Relaxed surfaces of Li6ZnCd2Si3Se12 (Pmn21)

Miller indices refer to the conventional cell with roughly a = 23.7 Å, b = 7.1 Å, c = 6.6 Å. A slab's termination, or an adsorbate's site, needn't be the most stable one. Unless it was free, the lattice is the bulk crystal's, which may come from another functional.

A (010) slab (8 Cd, 24 Li, 48 Se, 12 Si and 4 Zn atoms), relaxed in r2SCAN+rVV10:
96
Lattice="6.6025 0 0 0 23.7075 0 0 0 26.3375" pbc="T T F"
Se 3.989 1.821 7.014
Se 3.989 21.886 7.014
Se 4.018 6.203 7.098
Se 4.018 17.505 7.098
Se 3.993 9.876 7.231
Se 3.993 13.832 7.231
Li 6.414 1.936 7.568
Li 6.433 5.972 7.594
Li 6.433 17.735 7.594
Li 6.414 21.771 7.568
Li 6.437 9.954 7.68
Li 6.437 13.753 7.68
Si 3.39 0 8.238
Se 1.058 7.944 8.296
Si 3.351 7.989 8.343
Si 3.351 15.718 8.343
Se 1.058 15.764 8.296
Se 1.087 0 8.356
Cd 3.423 3.99 8.478
Cd 3.423 19.717 8.478
Zn 3.444 11.854 8.614
Se 0.724 3.948 8.685
Se 0.724 19.76 8.685
Se 0.936 11.854 8.815
Se 4.215 0 10.37
Se 4.01 7.926 10.526
Se 4.01 15.782 10.526
Zn 0.077 0 10.573
Cd 0.063 7.869 10.735
Cd 0.063 15.839 10.735
Si 0.022 3.872 10.843
Si 0.022 19.836 10.843
Se 4.358 3.929 10.947
Si 0.075 11.854 10.916
Se 4.396 11.854 10.865
Se 4.358 19.778 10.947
Li 3.32 1.849 11.818
Li 3.32 21.859 11.818
Se 0.785 1.986 11.89
Li 3.332 5.97 11.905
Li 3.332 17.738 11.905
Se 0.785 21.722 11.89
Se 0.835 5.645 12.025
Li 3.344 9.882 11.978
Li 3.344 13.826 11.978
Se 0.835 18.063 12.025
Se 0.807 10.047 12.096
Se 0.807 13.661 12.096
Se 4.108 1.807 14.241
Se 4.108 21.901 14.241
Se 4.137 6.209 14.313
Se 4.137 17.498 14.313
Li 0.043 1.972 14.36
Li 0.03 5.884 14.432
Se 4.087 9.868 14.447
Se 4.087 13.84 14.447
Li 0.03 17.823 14.432
Li 0.043 21.735 14.36
Li 0.019 10.005 14.52
Li 0.019 13.703 14.52
Si 3.376 0 15.422
Se 1.056 7.925 15.391
Se 1.056 15.783 15.391
Se 1.095 0 15.472
Si 3.323 7.982 15.494
Si 3.323 15.726 15.494
Cd 3.364 3.985 15.602
Cd 3.364 19.722 15.602
Se 0.709 3.928 15.812
Zn 3.378 11.854 15.765
Se 0.709 19.779 15.812
Se 0.913 11.854 15.968
Se 4.237 0 17.523
Zn 0.143 0 17.724
Se 4.025 7.906 17.653
Se 4.025 15.801 17.653
Cd 0.122 7.864 17.86
Cd 0.122 15.844 17.86
Si 0.05 3.864 17.994
Se 4.359 3.91 18.041
Se 4.388 11.854 17.982
Si 0.05 19.843 17.994
Se 4.359 19.797 18.041
Si 0.089 11.854 18.099
Li 3.136 1.9 18.658
Li 3.131 5.881 18.744
Li 3.131 17.826 18.744
Li 3.136 21.808 18.658
Li 3.113 9.918 18.769
Li 3.113 13.79 18.769
Se 0.691 1.978 19.107
Se 0.691 21.729 19.107
Se 0.716 5.651 19.24
Se 0.716 18.057 19.24
Se 0.687 10.032 19.324
Se 0.687 13.675 19.324

A (310) slab (8 Cd, 24 Li, 48 Se, 12 Si and 4 Zn atoms), relaxed in r2SCAN+rVV10:
96
Lattice="6.6025 0 0 0 31.8911 0 0 0 23.9474" pbc="T T F"
Se 0.645 2.469 7.062
Se 0.694 23.616 7.152
Se 0.929 13.135 7.257
Se 4.018 31.482 7.486
Se 4.033 10.487 7.648
Li 6.451 0.219 7.76
Cd 3.075 1.991 7.827
Se 4.081 20.705 7.792
Li 6.51 10.96 7.852
Li 6.497 21.395 7.921
Zn 3.166 12.695 7.982
Cd 3.094 23.106 7.995
Se 0.725 27.15 8.283
Li 3.182 27.297 8.352
Se 0.768 5.892 8.468
Li 3.212 6.145 8.454
Se 0.723 16.622 8.502
Li 3.19 16.735 8.663
Si 0.066 3.819 8.808
Se 4.409 14.547 8.802
Si 0.085 25.089 8.79
Se 4.361 3.98 8.853
Si 0.14 14.523 8.895
Se 4.377 25.171 8.874
Se 1.058 9.695 9.634
Se 1.076 30.982 9.608
Si 3.375 31.004 9.616
Si 3.331 9.866 9.73
Se 1.072 20.244 9.762
Si 3.35 20.305 9.912
Se 4.141 28.911 10.035
Se 4.167 7.789 10.106
Li 0.094 28.713 10.131
Li 0.083 7.478 10.25
Li 0.082 18.042 10.446
Se 4.122 18.242 10.48
Se 0.797 2.979 10.841
Se 0.856 24.437 10.866
Li 3.355 3.072 11.008
Se 0.819 13.834 10.982
Se 4.183 0.636 11.104
Li 3.395 13.879 11.086
Li 3.394 24.404 11.087
Zn 0.06 0.648 11.19
Se 3.973 11.37 11.308
Cd 0.033 11.324 11.435
Se 3.988 21.929 11.371
Cd 0.048 21.969 11.465
Cd 3.334 7 12.513
Cd 3.349 28.246 12.483
Se 0.671 6.953 12.639
Se 0.687 28.286 12.577
Se 0.882 17.687 12.843
Zn 3.362 17.675 12.758
Li 0.094 4.445 12.861
Li 0.054 15.251 12.939
Li 0.093 25.811 12.861
Se 4.12 4.49 12.965
Se 4.098 15.344 13.107
Se 4.157 25.778 13.081
Se 0.821 0.081 13.467
Li 3.383 0.282 13.501
Li 3.384 10.845 13.698
Se 0.866 10.534 13.841
Li 3.395 21.501 13.817
Se 0.839 21.303 13.913
Si 0.049 29.909 14.035
Si 0.03 8.457 14.217
Se 4.373 29.971 14.186
Se 4.359 8.628 14.314
Si 0.074 19.21 14.331
Se 4.377 19.233 14.34
Se 1.108 3.776 15.146
Si 3.441 3.8 15.052
Se 1.06 14.344 15.094
Si 3.367 14.504 15.139
Se 1.076 25.043 15.074
Si 3.387 25.125 15.157
Li 6.492 1.588 15.285
Se 4.024 1.701 15.446
Li 6.514 12.178 15.494
Se 4.069 12.431 15.479
Li 6.484 22.917 15.595
Se 4.026 23.065 15.664
Zn 6.467 5.629 15.965
Cd 6.395 27.109 15.953
Li 3.196 28.819 16.027
Li 3.208 7.363 16.095
Cd 6.376 16.333 16.12
Li 3.15 18.104 16.188
Se 0.78 29.509 16.155
Se 0.732 7.836 16.299
Se 0.717 18.733 16.461
Se 4.23 5.189 16.69
Se 3.995 26.598 16.796
Se 3.946 15.854 16.885

A (110) slab (8 Cd, 24 Li, 48 Se, 12 Si and 4 Zn atoms), relaxed in r2SCAN+rVV10 with the first 52 atoms held:
96
Lattice="6.6025 0 0 0 24.7508 0 0 0 30.1829" pbc="T T F"
Li 3.307 10.167 11.678
Se 0.774 10.316 11.669
Se 4.111 18.129 11.741
Li 0.003 18.435 11.688
Si 6.598 4.051 12.277
Se 4.332 4.156 12.406
Cd 3.323 20.621 12.359
Se 0.663 20.714 12.442
Li 3.305 6.38 12.758
Se 0.81 6.095 12.882
Li 6.588 14.538 12.925
Se 4.06 14.65 12.895
Se 4.171 0.248 13.058
Zn 0.039 0.275 13.15
Se 1.031 16.771 13.206
Si 3.297 16.755 13.372
Se 0.759 2.556 13.833
Li 3.287 2.446 13.87
Se 4.06 10.841 14.037
Li 6.588 10.951 14.001
Si 6.598 21.393 14.499
Zn 3.34 13.122 14.721
Se 4.332 21.376 14.665
Se 0.87 13.149 14.813
Li 3.287 23.61 14.946
Se 4.111 7.301 14.988
Se 0.759 23.498 14.975
Li 0.003 7.017 15.113
Se 3.964 17.433 15.428
Se 1.031 9.241 15.464
Cd 0.021 17.527 15.512
Si 3.297 9.346 15.594
Se 0.81 20.019 16.129
Se 4.076 3.08 16.202
Li 0.006 3.23 16.192
Li 3.305 19.713 16.182
Si 0.041 13.756 16.835
Se 4.358 13.756 16.836
Cd 3.323 5.56 16.876
Se 0.663 5.528 16.997
Se 4.076 24.363 17.242
Li 0.006 24.233 17.316
Se 0.774 15.827 17.439
Li 3.307 15.957 17.365
Se 3.964 9.911 17.684
Se 1.057 1.683 17.845
Si 3.342 1.684 17.846
Cd 0.021 9.879 17.805
Li 3.307 12.21 18.489
Se 0.774 12.359 18.479
Li 0.003 20.477 18.499
Se 4.111 20.171 18.552
Se 3.977 8.671 7.16
Li 6.428 9.099 7.564
Se 0.896 11.279 7.973
Se 3.947 5.113 8.063
Zn 3.121 10.516 8.423
Li 6.368 5.13 8.577
Se 0.997 7.22 8.641
Si 3.289 7.169 8.739
Se 3.977 0.972 9.287
Li 6.407 1.255 9.701
Se 4.357 11.822 9.978
Cd 3.38 3.439 10.063
Si 0.091 11.813 10.051
Se 0.684 3.506 10.188
Se 3.954 22.271 10.346
Se 0.65 13.883 10.583
Li 3.118 13.897 10.689
Se 3.953 7.83 10.82
Li 6.382 22.343 10.829
Cd 0.024 7.859 11.019
Se 1.061 24.406 11.044
Si 3.369 24.362 11.006
Si 0.021 6.124 19.109
Cd 3.338 22.644 19.147
Se 4.331 6.177 19.213
Li 3.092 8.257 19.271
Se 0.664 22.783 19.321
Li 6.407 16.575 19.616
Se 3.948 16.618 19.715
Se 0.681 8.191 19.777
Se 4.193 2.277 19.862
Zn 0.099 2.388 19.973
Se 1.02 18.721 20.043
Si 3.333 18.697 20.158
Li 3.117 4.434 20.387
Se 0.67 4.655 20.729
Si 0.012 23.56 21.369
Li 3.088 0.763 21.472
Se 4.324 23.41 21.49
Cd 6.356 20.15 21.79
Se 0.641 0.922 21.888
Se 3.96 19.276 22.282
Li 3.117 21.572 22.6
Se 0.734 22.199 23.051

A (210) slab (8 Cd, 24 Li, 48 Se, 12 Si and 4 Zn atoms), relaxed in r2SCAN+rVV10 with the first 46 atoms held:
96
Lattice="6.6025 0 0 0 27.6454 0 0 0 28.5437" pbc="T T F"
Si 3.297 16.519 11.248
Se 4.076 0.306 11.262
Cd 3.323 2.875 11.305
Se 4.06 14.362 11.305
Se 0.663 2.874 11.43
Li 6.588 14.26 11.361
Se 4.332 21.316 11.363
Se 3.964 17.683 13.074
Cd 0.021 17.794 13.132
Se 0.81 20.362 13.117
Se 4.076 24.846 13.125
Li 3.305 6.313 13.209
Li 3.305 20.078 13.244
Li 0.006 24.739 13.229
Se 1.057 27.002 13.2
Si 3.342 27.003 13.2
Si 6.598 3.937 13.317
Li 6.588 11.049 13.287
Se 4.332 4.071 13.416
Se 0.81 6.068 13.4
Se 4.06 10.951 13.35
Zn 3.34 13.33 13.451
Se 0.87 13.379 13.533
Se 4.171 0.443 15.011
Zn 0.039 0.492 15.093
Se 4.111 7.755 15.144
Se 1.031 9.752 15.128
Se 0.759 2.871 15.193
Si 3.297 9.886 15.227
Li 3.287 2.774 15.256
Li 0.003 7.51 15.334
Si 0.041 14.465 15.343
Se 4.358 14.466 15.344
Li 3.307 16.729 15.315
Li 0.003 21.39 15.3
Se 0.774 16.622 15.419
Se 4.111 21.106 15.427
Cd 3.323 23.674 15.411
Se 0.663 23.785 15.469
Se 3.964 10.949 17.114
Cd 0.021 10.947 17.239
Se 1.031 20.152 17.181
Se 0.759 27.106 17.239
Li 3.287 27.208 17.182
Se 0.774 13.517 17.281
Si 6.598 24.949 17.295
Se 3.965 7.187 7.214
Se 0.875 9.916 7.327
Li 6.416 7.697 7.511
Zn 3.1 9.289 7.955
Se 3.948 3.973 8.965
Se 0.99 6.135 9.012
Si 3.282 6.129 9.121
Se 4.341 10.951 9.118
Si 0.075 10.942 9.21
Se 0.637 13.081 9.233
Li 3.104 13.131 9.319
Se 4.038 17.342 9.256
Se 0.627 20.337 9.256
Li 6.369 4.089 9.478
Li 6.437 18.01 9.521
Cd 3.028 19.642 9.898
Se 3.935 7.288 10.976
Se 0.751 9.879 11.139
Se 1.024 16.515 11.07
Se 0.64 23.514 11.12
Cd 0.009 7.328 11.163
Li 3.316 9.799 11.176
Si 0.035 21.386 11.206
Li 3.108 23.51 11.231
Li 6.505 0.535 11.44
Li 3.204 13.288 17.103
Li 6.409 17.958 17.313
Si 3.336 20.083 17.338
Se 4.052 3.944 17.405
Li 0.015 4.024 17.368
Cd 3.31 6.494 17.38
Se 3.941 17.954 17.424
Se 4.325 24.953 17.473
Se 0.634 6.534 17.567
Cd 6.33 21.826 18.645
Li 3.136 23.458 19.023
Li 3.068 9.733 19.066
Li 6.405 0.691 19.224
Se 3.939 0.742 19.311
Si 3.376 2.88 19.333
Se 3.929 21.131 19.288
Se 0.737 24.126 19.288
Se 1.04 2.871 19.425
Si 6.583 7.694 19.423
Se 4.291 7.688 19.532
Se 0.647 9.849 19.579
Zn 6.401 4.534 20.589
Li 3.115 6.126 21.033
Se 4.177 3.907 21.217
Se 0.664 6.636 21.33

A (110) slab (8 Cd, 24 Li, 48 Se, 12 Si and 4 Zn atoms), relaxed in r2SCAN+rVV10 with the first 52 atoms held:
96
Lattice="6.6025 0 0 0 24.7508 0 0 0 30.2975" pbc="T T F"
Se 0.759 2.556 11.641
Li 3.287 2.446 11.678
Se 4.06 10.841 11.846
Li 6.588 10.951 11.809
Si 6.598 21.393 12.307
Zn 3.34 13.122 12.529
Se 4.332 21.376 12.473
Se 0.87 13.149 12.621
Se 4.111 7.301 12.797
Se 0.759 23.498 12.784
Li 3.287 23.61 12.754
Li 0.003 7.017 12.921
Se 3.964 17.433 13.236
Se 1.031 9.241 13.273
Cd 0.021 17.527 13.32
Si 3.297 9.346 13.402
Se 0.81 20.019 13.938
Se 4.076 3.08 14.01
Li 0.006 3.23 14.001
Li 3.305 19.713 13.991
Si 0.041 13.756 14.643
Se 4.358 13.756 14.644
Cd 3.323 5.56 14.684
Se 0.663 5.528 14.805
Se 4.076 24.363 15.05
Li 0.006 24.233 15.124
Se 0.774 15.827 15.248
Li 3.307 15.957 15.173
Se 3.964 9.911 15.492
Cd 0.021 9.879 15.614
Se 1.057 1.683 15.654
Si 3.342 1.684 15.655
Li 3.307 12.21 16.297
Se 0.774 12.359 16.288
Li 0.003 20.477 16.307
Se 4.111 20.171 16.36
Si 6.598 6.093 16.895
Se 4.332 6.199 17.025
Cd 3.323 22.663 16.977
Se 0.663 22.757 17.061
Li 3.305 8.423 17.377
Se 0.81 8.138 17.501
Li 6.588 16.58 17.544
Se 4.06 16.692 17.514
Se 4.171 2.29 17.677
Zn 0.039 2.318 17.768
Se 1.031 18.814 17.825
Si 3.297 18.797 17.99
Li 3.287 4.488 18.489
Se 0.759 4.598 18.452
Li 6.588 12.994 18.619
Se 4.06 12.883 18.656
Se 3.987 0.874 7.071
Li 6.387 1.403 7.609
Se 0.627 3.699 7.952
Se 3.931 22.154 8.118
Cd 3.046 2.89 8.409
Li 6.363 22.322 8.629
Si 3.35 24.239 8.763
Se 1.046 24.401 8.824
Se 4.004 18.062 9.445
Li 6.416 18.457 9.797
Si 0.032 4.15 10.111
Se 4.322 4.239 10.2
Cd 3.383 20.534 10.17
Se 0.687 20.712 10.259
Se 3.949 14.603 10.632
Se 0.715 6.175 10.676
Li 3.158 6.391 10.677
Se 4.167 0.206 10.776
Zn 0.051 0.293 10.973
Li 6.388 14.682 11.037
Se 1.031 16.767 11.026
Si 3.323 16.725 11.159
Si 0.021 23.465 19.139
Li 3.086 0.758 19.26
Zn 3.353 15.146 19.324
Se 4.332 23.423 19.272
Se 0.866 15.233 19.521
Li 6.459 9.048 19.62
Se 4.016 9.264 19.622
Se 0.648 0.836 19.665
Se 3.988 19.478 20.038
Se 1.021 11.2 20.098
Cd 0.081 19.656 20.127
Si 3.333 11.289 20.187
Li 3.114 21.733 20.5
Se 0.703 22.128 20.852
Se 4.347 15.789 21.473
Si 0.048 15.951 21.535
Li 3.062 17.868 21.669
Cd 6.347 12.55 21.889
Se 0.63 18.036 22.179
Se 3.929 11.74 22.346
Li 3.086 14.036 22.688
Se 0.686 14.565 23.227

A (100) slab (4 Cd, 12 Li, 24 Se, 6 Si and 2 Zn atoms), relaxed in r2SCAN+rVV10:
48
Lattice="6.6025 0 0 0 7.1102 0 0 0 38.1543" pbc="T T F"
Li 3.01 2.256 7.274
Se 0.686 2.803 7.575
Se 0.664 6.298 8.846
Se 4.373 1.449 9.114
Si 0.102 1.384 9.16
Cd 3.048 6.437 9.793
Li 0.142 4.775 10.861
Se 0.774 2.271 11.192
Li 3.309 2.362 11.213
Se 4.192 4.733 11.391
Se 1.092 5.832 13.022
Zn 0.067 0.941 13.128
Se 4.185 0.882 13.123
Si 3.376 5.873 13.2
Li 3.304 2.281 15.013
Li 0.034 4.726 15.023
Se 4.086 4.708 15.012
Se 0.772 2.257 15.122
Si 0.014 1.205 17.001
Se 0.671 6.144 17.034
Se 4.35 1.379 17.084
Cd 3.325 6.074 17.185
Se 0.839 2.358 18.79
Li 0.036 4.768 19.02
Li 3.337 2.342 19.134
Se 4.14 4.752 19.365
Cd 0.024 1.037 20.97
Se 3.972 0.966 21.121
Se 1.049 5.731 21.07
Si 3.316 5.906 21.153
Se 4.073 4.854 23.033
Se 0.785 2.402 23.142
Li 3.335 2.384 23.132
Li 0.002 4.829 23.142
Si 0.075 1.237 24.955
Se 0.883 6.228 25.032
Zn 3.368 6.169 25.026
Se 4.393 1.279 25.133
Se 0.89 2.377 26.763
Li 0.007 4.748 26.941
Se 4.075 4.839 26.962
Li 3.443 2.335 27.294
Cd 6.349 0.673 28.361
Se 1.072 5.661 29.041
Si 3.403 5.726 28.994
Se 3.965 0.812 29.309
Se 3.987 4.307 30.58
Li 6.311 4.854 30.88

A (010) slab (12 Cd, 36 Li, 72 Se, 18 Si and 6 Zn atoms), relaxed in r2SCAN+rVV10 with the first 48 atoms held:
144
Lattice="6.6025 0 0 0 23.7075 0 0 0 33.4477" pbc="T T F"
Se 4.076 1.81 14.3
Li 0.006 1.956 14.334
Li 0.006 21.751 14.334
Se 4.076 21.897 14.3
Li 0.003 5.893 14.388
Se 4.111 6.202 14.351
Se 4.111 17.506 14.351
Li 0.003 17.814 14.388
Se 4.06 9.865 14.457
Li 6.588 9.982 14.453
Li 6.588 13.726 14.453
Se 4.06 13.842 14.457
Se 1.031 7.923 15.364
Se 1.031 15.785 15.364
Se 1.057 0 15.474
Si 3.342 0 15.475
Si 3.297 7.986 15.518
Si 3.297 15.721 15.518
Cd 3.323 3.992 15.658
Cd 3.323 19.715 15.658
Se 0.663 3.926 15.765
Zn 3.34 11.854 15.767
Se 0.663 19.781 15.765
Se 0.87 11.854 15.862
Se 4.171 0 17.585
Zn 0.039 0 17.681
Se 3.964 7.927 17.683
Se 3.964 15.78 17.683
Cd 0.021 7.862 17.789
Cd 0.021 15.846 17.789
Si 6.598 3.867 17.93
Si 6.598 19.84 17.93
Si 0.041 11.854 17.973
Se 4.358 11.854 17.974
Se 4.332 3.931 18.084
Se 4.332 19.776 18.084
Li 3.287 1.872 18.995
Se 0.759 1.988 18.991
Se 0.759 21.719 18.991
Li 3.287 21.835 18.995
Se 0.81 5.652 19.097
Li 3.305 5.96 19.06
Li 3.307 9.898 19.114
Se 0.774 10.043 19.148
Se 0.774 13.664 19.148
Li 3.307 13.81 19.114
Li 3.305 17.747 19.06
Se 0.81 18.056 19.097
Se 3.971 1.819 7.034
Se 3.971 21.888 7.034
Se 3.999 6.195 7.1
Se 3.999 17.513 7.1
Se 3.974 9.871 7.225
Se 3.974 13.836 7.225
Li 6.4 1.932 7.568
Li 6.415 5.962 7.584
Li 6.415 17.745 7.584
Li 6.4 21.776 7.568
Li 6.419 9.951 7.655
Li 6.419 13.757 7.655
Si 3.372 0 8.261
Se 1.038 7.939 8.27
Si 3.331 7.986 8.338
Si 3.331 15.722 8.338
Se 1.038 15.768 8.27
Se 1.068 0 8.365
Cd 3.406 3.99 8.494
Cd 3.406 19.718 8.494
Zn 3.423 11.854 8.603
Se 0.704 3.943 8.682
Se 0.704 19.765 8.682
Se 0.913 11.854 8.783
Se 4.196 0 10.392
Se 3.989 7.921 10.521
Se 3.989 15.786 10.521
Zn 0.058 0 10.581
Cd 0.042 7.869 10.705
Cd 0.042 15.839 10.705
Si 0.006 3.872 10.842
Si 0.006 19.836 10.842
Si 0.057 11.854 10.886
Se 4.379 11.854 10.853
Se 4.342 3.927 10.962
Se 4.342 19.78 10.962
Li 3.314 1.849 11.86
Se 0.775 1.988 11.889
Li 3.327 5.973 11.93
Li 3.327 17.735 11.93
Se 0.775 21.72 11.889
Li 3.314 21.858 11.86
Se 0.827 5.652 12.005
Li 3.338 9.881 11.98
Li 3.338 13.827 11.98
Se 0.827 18.055 12.005
Se 0.799 10.046 12.058
Se 0.799 13.662 12.058
Se 4.101 1.808 21.39
Se 4.128 6.201 21.443
Se 4.128 17.506 21.443
Se 4.101 21.899 21.39
Li 0.037 1.973 21.467
Li 0.026 5.881 21.518
Li 0.026 17.827 21.518
Li 0.037 21.734 21.467
Se 4.076 9.866 21.558
Li 0.013 10.005 21.587
Li 0.013 13.703 21.587
Se 4.076 13.842 21.558
Se 1.041 7.926 22.486
Se 1.041 15.781 22.486
Se 1.078 0 22.595
Si 3.358 0 22.562
Si 3.307 7.982 22.606
Si 3.307 15.726 22.606
Cd 3.343 3.985 22.742
Cd 3.343 19.722 22.742
Se 0.687 3.932 22.927
Zn 3.36 11.854 22.867
Se 0.687 19.775 22.927
Se 0.894 11.854 23.056
Se 4.214 0 24.665
Zn 0.122 0 24.845
Se 4.005 7.911 24.765
Se 4.005 15.797 24.765
Cd 0.104 7.864 24.954
Cd 0.104 15.844 24.954
Si 0.029 3.868 25.11
Se 4.369 11.854 25.083
Si 0.029 19.839 25.11
Se 4.339 3.915 25.178
Si 0.071 11.854 25.187
Se 4.339 19.793 25.178
Li 3.118 1.903 25.793
Li 3.118 21.805 25.793
Li 3.113 5.891 25.864
Li 3.098 9.922 25.879
Li 3.098 13.785 25.879
Li 3.113 17.816 25.864
Se 0.673 1.982 26.223
Se 0.673 21.725 26.223
Se 0.698 5.659 26.348
Se 0.698 18.048 26.348
Se 0.669 10.034 26.414
Se 0.669 13.673 26.414
